Relaxed structures: Im-3m Li(100) on Pm-3m NbIr3(100)

5 cells of Li(100) on 4 of NbIr3(100), with [012] along [010]; the film is strained by +0.1% and +0.1% in the plane and −0.1% along its normal. The learned potential PET-MAD placed the film on the substrate, for up to three pairs of terminations. DFT then relaxed up to 6 Å on each side of the interface, with the rest of the substrate held and the rest of the film rigid, and the same atoms of each slab alone.

The interface (Ir36Li35Nb12), relaxed in r2SCAN+rVV10:
83
Lattice="7.7755 0 0 0 7.7755 0 0 0 34.56" pbc="T T F"
Ir 1.947 1.939 6.869
Ir 5.835 1.939 6.869
Nb 0.006 3.886 6.851
Nb 3.894 3.886 6.851
Ir 1.947 5.827 6.869
Ir 5.835 5.827 6.869
Nb 0.006 7.774 6.851
Nb 3.894 7.774 6.851
Ir 0.002 1.939 8.737
Ir 3.889 1.939 8.737
Ir 1.946 3.886 8.737
Ir 5.834 3.886 8.737
Ir 0.002 5.826 8.737
Ir 3.889 5.826 8.737
Ir 1.946 7.774 8.737
Ir 5.834 7.774 8.737
Nb 0.002 0 10.748
Nb 3.89 0 10.748
Ir 1.944 1.942 10.699
Ir 5.832 1.942 10.699
Nb 0.002 3.888 10.748
Nb 3.89 3.888 10.748
Ir 1.944 5.83 10.699
Ir 5.832 5.83 10.699
Ir 0 1.942 12.618
Ir 3.891 1.942 12.614
Ir 1.945 3.887 12.613
Ir 5.834 3.887 12.62
Ir 0 5.832 12.617
Ir 3.892 5.831 12.62
Ir 1.945 7.773 12.617
Ir 5.833 7.773 12.618
Ir 1.949 1.948 14.58
Ir 5.826 1.937 14.587
Ir 1.937 5.831 14.584
Ir 5.841 5.843 14.598
Nb 0.009 3.895 14.676
Nb 3.89 3.883 14.657
Nb 3.899 7.772 14.667
Nb 7.771 7.761 14.679
Ir 1.961 0.007 16.435
Ir 0.009 1.936 16.424
Ir 1.969 3.884 16.447
Ir 5.831 3.882 16.432
Ir 3.874 5.819 16.44
Ir 5.828 0.016 16.472
Ir 3.877 1.94 16.451
Ir 0.014 5.817 16.474
Li 0.056 0.024 18.08
Li 0.035 3.803 18.092
Li 5.778 5.805 18.1
Li 5.82 2.039 18.212
Li 3.912 3.864 18.23
Li 3.847 7.759 18.201
Li 1.916 1.965 18.338
Li 2.002 5.845 18.286
Li 6.046 0.129 20.031
Li 7.514 5.53 19.987
Li 4.604 5.59 20.74
Li 1.215 0.023 20.816
Li 2.079 4.11 20.846
Li 3.814 1.612 20.885
Li 6.92 2.837 20.959
Li 6.134 0.529 22.835
Li 1.469 2.085 22.835
Li 4.579 3.64 22.835
Li 7.689 5.195 22.835
Li 3.024 6.75 22.835
Li 3.799 1.31 24.518
Li 6.909 2.865 24.518
Li 2.244 4.42 24.518
Li 5.354 5.976 24.518
Li 0.689 7.531 24.518
Li 6.131 0.539 26.192
Li 1.466 2.094 26.192
Li 4.576 3.649 26.192
Li 7.687 5.204 26.192
Li 3.021 6.759 26.192
Li 3.795 1.318 28.038
Li 6.905 2.873 28.038
Li 2.24 4.428 28.038
Li 5.35 5.983 28.038
Li 0.685 7.538 28.038

The strained slab of Im-3m Li(100) alone (Li35), relaxed in r2SCAN+rVV10:
35
Lattice="7.7755 0 0 0 7.7755 0 0 0 24" pbc="T T F"
Li 3.848 1.293 6.483
Li 6.958 2.849 6.481
Li 2.293 4.403 6.482
Li 5.403 5.959 6.482
Li 0.738 7.513 6.482
Li 6.181 0.514 8.471
Li 1.515 2.069 8.471
Li 4.626 3.625 8.471
Li 7.736 5.179 8.47
Li 3.071 6.734 8.471
Li 3.849 1.29 10.317
Li 6.959 2.845 10.318
Li 2.293 4.4 10.318
Li 5.404 5.955 10.317
Li 0.739 7.51 10.317
Li 6.182 0.511 11.999
Li 1.517 2.066 11.999
Li 4.627 3.621 11.999
Li 7.737 5.176 11.999
Li 3.072 6.731 11.999
Li 3.847 1.292 13.682
Li 6.958 2.847 13.682
Li 2.292 4.402 13.682
Li 5.402 5.957 13.682
Li 0.737 7.512 13.682
Li 6.18 0.52 15.355
Li 1.514 2.075 15.355
Li 4.624 3.63 15.355
Li 7.735 5.186 15.355
Li 3.069 6.741 15.355
Li 3.843 1.299 17.202
Li 6.954 2.854 17.202
Li 2.288 4.41 17.202
Li 5.398 5.965 17.202
Li 0.733 7.52 17.202

The interface (Ir36Li35Nb12), relaxed in r2SCAN+rVV10:
83
Lattice="7.7755 0 0 0 7.7755 0 0 0 34.56" pbc="T T F"
Ir 0.003 1.945 6.572
Ir 3.89 1.945 6.572
Ir 1.948 3.885 6.573
Ir 5.835 3.885 6.573
Ir 0.003 5.832 6.572
Ir 3.89 5.832 6.572
Ir 1.948 7.773 6.573
Ir 5.835 7.773 6.573
Nb 0.002 0.001 8.336
Nb 3.89 0.001 8.336
Nb 0.002 3.889 8.336
Nb 3.89 3.889 8.336
Ir 1.943 1.942 8.396
Ir 5.831 1.942 8.396
Ir 1.943 5.83 8.396
Ir 5.831 5.83 8.396
Ir 1.943 -0.001 10.374
Ir 5.831 -0.001 10.374
Ir 0 1.942 10.374
Ir 3.887 1.942 10.374
Ir 1.943 3.887 10.374
Ir 5.831 3.887 10.374
Ir 0 5.83 10.374
Ir 3.887 5.83 10.374
Nb 3.887 0 12.261
Nb 7.774 0.001 12.267
Ir 1.942 1.944 12.291
Ir 5.831 1.944 12.29
Nb 3.887 3.887 12.266
Nb 7.774 3.886 12.263
Ir 1.942 5.831 12.288
Ir 5.832 5.831 12.292
Ir 1.943 -0.001 14.258
Ir 5.828 0.003 14.26
Ir 3.89 1.941 14.259
Ir 7.768 1.945 14.264
Ir 1.939 3.89 14.262
Ir 5.833 3.884 14.266
Ir 3.886 5.835 14.26
Ir 7.774 5.83 14.262
Nb 0.005 3.897 16.099
Nb 3.883 3.89 16.072
Nb 0.003 7.767 16.082
Nb 3.886 7.769 16.096
Ir 1.944 1.941 16.185
Ir 5.822 1.938 16.227
Ir 1.948 5.838 16.216
Ir 5.826 5.836 16.197
Li 0.043 1.938 18.158
Li 3.751 1.938 18.208
Li 1.954 3.918 18.234
Li 5.834 3.973 18.16
Li 1.941 0.033 18.33
Li 0.012 5.837 18.316
Li 3.83 5.814 18.341
Li 5.846 7.682 18.286
Li 5.67 2.131 20.041
Li 0.242 3.561 20.429
Li 0.199 0.686 20.925
Li 5.758 5.18 20.855
Li 1.736 5.959 20.955
Li 3.071 3.043 21.096
Li 4.204 7.729 21.066
Li 2.221 0.684 23.032
Li 5.331 2.239 23.032
Li 0.665 3.794 23.032
Li 3.776 5.349 23.032
Li 6.886 6.904 23.032
Li 7.662 1.464 24.714
Li 2.996 3.02 24.714
Li 6.106 4.575 24.714
Li 1.441 6.13 24.714
Li 4.551 7.685 24.714
Li 2.218 0.693 26.388
Li 5.328 2.248 26.388
Li 0.663 3.803 26.388
Li 3.773 5.358 26.388
Li 6.883 6.913 26.388
Li 7.657 1.472 28.234
Li 2.992 3.027 28.234
Li 6.102 4.583 28.234
Li 1.437 6.138 28.234
Li 4.547 7.693 28.234
